Relaxed surfaces of HfSn4O10 (Pmma)

Miller indices refer to the conventional cell with roughly a = 6.8 Å, b = 3.2 Å, c = 33.8 Å. A slab's termination, or an adsorbate's site, needn't be the most stable one. Unless it was free, the lattice is the bulk crystal's, which may come from another functional.

A (100) slab (8 Hf, 80 O and 32 Sn atoms), relaxed in r2SCAN:
120
Lattice="3.2044 0 0 0 33.7789 0 0 0 27.7637" pbc="T T F"
O 1.602 32.041 7.316
O 1.602 5.137 7.426
O 1.602 11.837 7.446
O 1.602 18.579 7.433
O 1.602 25.334 7.429
Hf 0 32.109 8.437
O 0 0.437 8.609
Sn 0 5.085 8.586
Sn 0 11.832 8.608
Sn 0 18.578 8.596
Sn 0 25.327 8.592
O 0 2.97 8.675
O 0 7.21 8.737
O 0 9.712 8.718
O 0 13.956 8.716
O 0 16.457 8.711
O 0 20.703 8.7
O 0 23.205 8.698
O 0 27.452 8.7
O 0 29.963 8.679
Hf 1.602 1.713 8.976
Sn 1.602 8.458 9.004
Sn 1.602 15.205 8.998
Sn 1.602 21.952 8.985
Sn 1.602 28.702 8.983
O 1.602 5.075 10.049
O 1.602 18.582 10.049
O 1.602 25.327 10.044
O 1.602 32.089 9.98
O 1.602 11.837 10.063
O 1.602 1.692 10.914
O 1.602 8.473 10.996
O 1.602 15.205 10.988
O 1.602 21.949 10.974
O 1.602 28.696 10.972
Hf 1.602 32.07 11.958
Sn 1.602 5.103 12.067
Sn 1.602 11.838 12.084
Sn 1.602 18.577 12.072
Sn 1.602 25.319 12.067
O 0 33.404 12.132
O 0 3.763 12.171
O 0 6.42 12.186
O 0 10.519 12.195
O 0 13.157 12.193
O 0 17.257 12.177
O 0 19.898 12.177
O 0 24 12.167
O 0 26.642 12.173
O 0 30.733 12.158
Sn 0 8.47 12.336
Sn 0 15.207 12.331
Sn 0 21.948 12.318
Sn 0 28.689 12.325
Hf 0 1.697 12.362
O 1.602 1.681 13.592
O 1.602 8.464 13.609
O 1.602 15.209 13.602
O 1.602 21.948 13.587
O 1.602 28.695 13.6
O 1.602 5.084 14.164
O 1.602 11.831 14.176
O 1.602 18.57 14.162
O 1.602 25.314 14.155
O 1.602 32.097 14.172
Sn 0 5.09 15.439
Sn 0 11.831 15.445
Sn 0 18.571 15.433
Sn 0 25.309 15.428
Hf 0 32.082 15.402
O 0 0.375 15.632
O 0 3.046 15.606
O 0 7.137 15.59
O 0 9.779 15.596
O 0 13.881 15.587
O 0 16.521 15.586
O 0 20.622 15.571
O 0 23.26 15.569
O 0 27.359 15.578
O 0 30.015 15.593
Sn 1.602 8.46 15.697
Sn 1.602 15.202 15.692
Sn 1.602 21.941 15.679
Sn 1.602 28.676 15.697
Hf 1.602 1.708 15.806
O 1.602 5.083 16.792
O 1.602 11.83 16.79
O 1.602 18.574 16.776
O 1.602 25.306 16.768
O 1.602 32.087 16.85
O 1.602 8.452 17.72
O 1.602 15.197 17.715
O 1.602 21.942 17.701
O 1.602 28.704 17.714
O 1.602 1.69 17.783
Sn 1.602 5.077 18.781
Sn 1.602 11.827 18.779
Sn 1.602 18.574 18.766
Sn 1.602 25.32 18.759
Hf 1.602 32.066 18.787
O 0 19.823 19.048
O 0 24.066 19.046
O 0 26.569 19.026
O 0 3.816 19.085
O 0 6.327 19.063
O 0 10.574 19.066
O 0 13.076 19.064
O 0 17.322 19.053
O 0 30.808 19.089
Sn 0 8.452 19.172
Sn 0 15.201 19.167
Sn 0 21.947 19.155
Sn 0 28.694 19.178
O 0 33.342 19.155
Hf 0 1.67 19.327
O 1.602 8.445 20.335
O 1.602 15.2 20.33
O 1.602 21.942 20.318
O 1.602 28.642 20.338
O 1.602 1.738 20.448

A (001) slab (4 Hf, 40 O and 16 Sn atoms), relaxed in r2SCAN:
60
Lattice="3.2044 0 0 0 6.7569 0 0 0 48.0231" pbc="T T F"
O 0 1.689 7.433
Sn 1.602 1.689 8.597
O 1.602 3.816 8.657
O 1.602 6.319 8.657
Sn 0 5.068 8.923
O 0 1.689 10.051
O 0 5.068 10.913
Sn 0 1.689 12.087
O 1.602 0.364 12.158
O 1.602 3.015 12.158
Sn 1.602 5.068 12.245
O 0 5.068 13.513
O 0 1.689 14.181
Sn 1.602 1.689 15.488
O 1.602 3.758 15.537
O 1.602 6.377 15.537
Sn 0 5.068 15.569
O 0 1.689 16.81
O 0 5.068 17.613
O 1.602 0.375 18.89
Sn 0 1.689 18.871
O 1.602 3.003 18.89
Sn 1.602 5.068 18.917
O 0 5.068 20.233
O 0 1.689 20.936
Hf 1.602 1.689 22.268
O 1.602 3.753 22.311
Hf 0 5.068 22.33
O 1.602 6.382 22.311
O 0 1.689 23.607
O 0 5.068 24.416
O 1.602 0.375 25.713
Hf 0 1.689 25.693
O 1.602 3.004 25.713
Hf 1.602 5.068 25.755
O 0 5.068 27.087
O 0 1.689 27.79
Sn 1.602 1.689 29.106
O 1.602 3.753 29.134
O 1.602 6.382 29.134
Sn 0 5.068 29.152
O 0 1.689 30.411
O 0 5.068 31.213
O 1.602 0.38 32.486
Sn 0 1.689 32.454
O 1.602 2.999 32.486
Sn 1.602 5.068 32.535
O 0 5.068 33.842
O 0 1.689 34.51
Sn 1.602 1.689 35.778
O 1.602 3.742 35.865
Sn 0 5.068 35.936
O 1.602 6.393 35.865
O 0 1.689 37.11
O 0 5.068 37.972
Sn 0 1.689 39.1
O 1.602 0.438 39.367
O 1.602 2.941 39.367
Sn 1.602 5.068 39.426
O 0 5.068 40.59

A (101) slab (8 Hf, 80 O and 32 Sn atoms), relaxed in r2SCAN:
120
Lattice="3.2044 0 0 0 34.4481 0 0 0 29.5203" pbc="T T F"
O 1.602 3.717 7.392
O 1.602 21.343 7.555
O 0 8.525 7.694
Sn 1.602 7.4 8.171
O 0 6.047 8.309
Sn 0 3.968 8.524
O 1.602 14.359 8.733
Sn 0 21.191 8.732
O 1.602 31.403 8.697
O 0 19.122 9.016
O 0 1.875 9.054
O 0 33.819 9.497
Hf 1.602 0.723 9.592
O 0 16.67 9.578
Sn 1.602 17.93 9.634
Hf 0 31.733 9.772
Sn 0 14.528 9.882
O 1.602 4.163 9.99
O 1.602 21.367 10.11
O 1.602 7.763 10.194
O 1.602 24.795 10.191
O 0 12.442 10.342
O 0 29.663 10.469
O 0 9.986 10.92
Sn 1.602 11.272 10.892
O 0 27.19 10.942
Sn 1.602 28.487 11
O 1.602 14.817 11.3
Sn 0 25.098 11.335
O 1.602 32.007 11.289
O 1.602 1.056 11.509
Sn 0 7.926 11.476
O 1.602 18.323 11.573
O 0 5.929 11.816
Sn 1.602 4.597 11.94
O 0 23.072 11.927
Sn 1.602 21.834 12.112
O 0 3.33 12.341
O 0 20.522 12.409
O 1.602 8.325 12.727
O 1.602 25.463 12.73
O 1.602 11.712 12.828
Hf 0 1.34 12.921
Sn 0 18.562 12.924
O 1.602 28.838 12.962
O 0 16.527 13.122
O 0 33.718 13.127
Hf 1.602 32.384 13.229
Sn 1.602 15.211 13.294
O 0 13.95 13.634
O 0 31.105 13.685
O 1.602 5.034 13.996
O 1.602 1.582 14.134
O 1.602 22.182 14.149
Sn 0 11.949 14.152
O 1.602 18.782 14.176
Sn 0 29.154 14.282
O 0 9.945 14.496
O 0 27.115 14.608
Sn 1.602 25.812 14.721
Sn 1.602 8.636 14.799
O 0 7.333 14.912
O 0 24.503 15.024
Sn 0 5.295 15.238
O 1.602 15.666 15.344
O 1.602 12.266 15.371
Sn 0 22.499 15.368
O 1.602 32.866 15.386
O 1.602 29.414 15.524
O 0 3.343 15.835
O 0 20.498 15.886
Sn 1.602 19.237 16.226
Hf 1.602 2.064 16.291
O 0 0.73 16.393
O 0 17.921 16.398
O 1.602 5.61 16.559
Sn 0 15.886 16.597
Hf 0 33.108 16.599
O 1.602 22.736 16.692
O 1.602 8.985 16.791
O 1.602 26.123 16.793
O 0 13.926 17.111
O 0 31.118 17.179
Sn 1.602 12.614 17.408
O 0 11.376 17.594
Sn 1.602 29.851 17.581
O 0 28.519 17.705
O 1.602 16.125 17.947
Sn 0 26.522 18.044
O 1.602 33.392 18.011
O 1.602 2.441 18.231
Sn 0 9.35 18.185
O 1.602 19.631 18.221
Sn 1.602 5.961 18.52
O 0 7.258 18.579
Sn 1.602 23.176 18.629
O 0 24.462 18.6
O 0 4.785 19.051
O 0 22.007 19.178
O 1.602 9.653 19.329
O 1.602 26.685 19.326
O 1.602 13.081 19.41
O 1.602 30.285 19.531
Sn 0 19.92 19.638
Hf 0 2.715 19.748
Sn 1.602 16.518 19.887
O 0 17.778 19.942
Hf 1.602 33.725 19.929
O 0 0.629 20.023
O 0 15.326 20.504
O 0 32.573 20.466
O 1.602 3.045 20.824
Sn 0 13.257 20.788
O 1.602 20.089 20.788
Sn 0 30.48 20.997
O 0 28.401 21.211
Sn 1.602 27.048 21.35
O 0 25.923 21.827
O 1.602 13.105 21.965
O 1.602 30.731 22.129

A (105) slab (12 Hf, 120 O and 48 Sn atoms), relaxed in r2SCAN with the first 80 atoms held:
180
Lattice="3.2044 0 0 0 47.7745 0 0 0 28.8703" pbc="T T F"
O 1.602 0.942 11.771
O 1.602 5.738 11.752
O 1.602 10.508 11.757
O 1.602 15.274 11.767
O 1.602 20.042 11.777
O 1.602 24.809 11.787
O 1.602 29.577 11.796
O 1.602 34.344 11.808
O 1.602 39.117 11.815
O 1.602 43.913 11.797
O 0 3.355 12.277
O 0 8.126 12.283
O 0 12.89 12.297
O 0 17.659 12.305
O 0 22.426 12.316
O 0 27.194 12.325
O 0 31.96 12.337
O 0 36.732 12.343
O 0 41.506 12.346
O 0 46.307 12.323
Hf 1.602 2.411 13.221
Sn 1.602 7.203 13.207
Sn 1.602 11.967 13.22
Sn 1.602 16.737 13.228
Sn 1.602 21.503 13.239
Sn 1.602 26.272 13.248
Sn 1.602 31.038 13.259
Sn 1.602 35.808 13.267
Sn 1.602 40.571 13.28
Hf 1.602 45.364 13.266
O 0 6.269 14.141
O 0 11.043 14.144
O 0 1.468 14.164
O 0 15.814 14.15
O 0 20.58 14.162
O 0 25.349 14.171
O 0 30.115 14.182
O 0 34.885 14.19
O 0 39.648 14.204
O 0 44.42 14.21
O 1.602 3.861 14.69
O 1.602 8.658 14.672
O 1.602 13.431 14.679
O 1.602 18.198 14.691
O 1.602 22.966 14.7
O 1.602 27.733 14.71
O 1.602 32.501 14.72
O 1.602 37.267 14.73
O 1.602 42.037 14.735
O 1.602 46.833 14.716
Hf 0 4.789 15.621
Sn 0 9.587 15.601
Sn 0 14.359 15.606
Sn 0 19.124 15.618
Sn 0 23.893 15.627
Sn 0 28.66 15.638
Sn 0 33.429 15.646
Hf 0 47.764 15.643
Sn 0 38.194 15.658
Sn 0 42.966 15.664
O 1.602 5.72 16.549
O 1.602 10.516 16.529
O 1.602 15.286 16.534
O 1.602 20.052 16.545
O 1.602 0.917 16.574
O 1.602 24.82 16.554
O 1.602 29.587 16.564
O 1.602 34.355 16.574
O 1.602 39.122 16.585
O 1.602 43.895 16.593
O 0 3.31 17.1
O 0 8.133 17.055
O 0 12.904 17.061
O 0 17.668 17.075
O 0 22.437 17.083
O 0 27.204 17.094
O 0 31.972 17.103
O 0 36.738 17.114
O 0 41.51 17.12
O 0 46.284 17.123
O 0 3.089 7.374
O 0 7.86 7.397
O 0 12.639 7.405
O 0 17.403 7.414
O 0 22.171 7.423
O 0 26.936 7.432
O 0 31.703 7.442
O 0 46.047 7.422
O 0 36.474 7.46
O 0 41.209 7.473
Sn 1.602 2.499 8.413
Sn 1.602 7.262 8.432
Sn 1.602 12.037 8.438
Sn 1.602 16.805 8.448
Hf 1.602 45.473 8.419
Sn 1.602 21.575 8.457
Sn 1.602 26.342 8.468
Sn 1.602 31.11 8.479
Sn 1.602 35.869 8.494
Hf 1.602 40.634 8.475
O 0 1.386 9.309
O 0 6.155 9.297
O 0 10.927 9.299
O 0 15.692 9.309
O 0 20.459 9.316
O 0 25.224 9.327
O 0 29.989 9.333
O 0 34.737 9.331
O 0 39.465 9.332
O 0 44.298 9.302
O 1.602 3.847 9.923
O 1.602 8.62 9.935
O 1.602 41.98 9.942
O 1.602 46.819 9.892
O 1.602 13.384 9.951
O 1.602 18.151 9.96
O 1.602 22.917 9.971
O 1.602 27.684 9.981
O 1.602 32.444 9.998
O 1.602 37.176 10.028
Sn 0 4.809 10.831
Sn 0 9.583 10.832
Sn 0 14.352 10.843
Hf 0 0.012 10.85
Sn 0 19.122 10.853
Sn 0 23.889 10.864
Sn 0 28.658 10.873
Sn 0 33.423 10.885
Sn 0 38.185 10.883
Hf 0 42.985 10.851
Hf 1.602 7.223 18.017
Sn 1.602 11.986 17.966
Sn 1.602 16.743 17.991
Sn 1.602 21.51 17.999
Sn 1.602 26.277 18.01
Sn 1.602 31.045 18.018
Sn 1.602 35.81 18.029
Sn 1.602 40.578 18.036
Hf 1.602 2.394 18.077
Sn 1.602 45.345 18.051
O 0 6.225 18.931
O 0 11.015 18.894
O 0 15.765 18.88
O 0 20.534 18.889
O 0 25.302 18.901
O 0 30.071 18.91
O 0 34.84 18.923
O 0 39.611 18.932
O 0 44.379 18.949
O 0 1.389 18.968
O 1.602 13.304 19.514
O 1.602 18.068 19.536
O 1.602 22.837 19.544
O 1.602 3.73 19.608
O 1.602 8.531 19.565
O 1.602 27.606 19.553
O 1.602 32.374 19.562
O 1.602 37.144 19.571
O 1.602 41.912 19.577
O 1.602 46.689 19.583
Hf 0 4.929 20.444
Hf 0 9.725 20.418
Sn 0 14.415 20.385
Sn 0 19.186 20.396
Sn 0 23.951 20.406
Sn 0 28.72 20.415
Sn 0 33.486 20.426
Sn 0 38.254 20.434
Sn 0 43.016 20.447
Sn 0 0.017 20.454
O 1.602 5.544 21.425
O 1.602 10.338 21.39
O 1.602 14.998 21.424
O 1.602 19.775 21.435
O 1.602 24.541 21.445
O 1.602 0.603 21.5
O 1.602 29.31 21.454
O 1.602 34.076 21.465
O 1.602 38.848 21.472
O 1.602 43.607 21.487
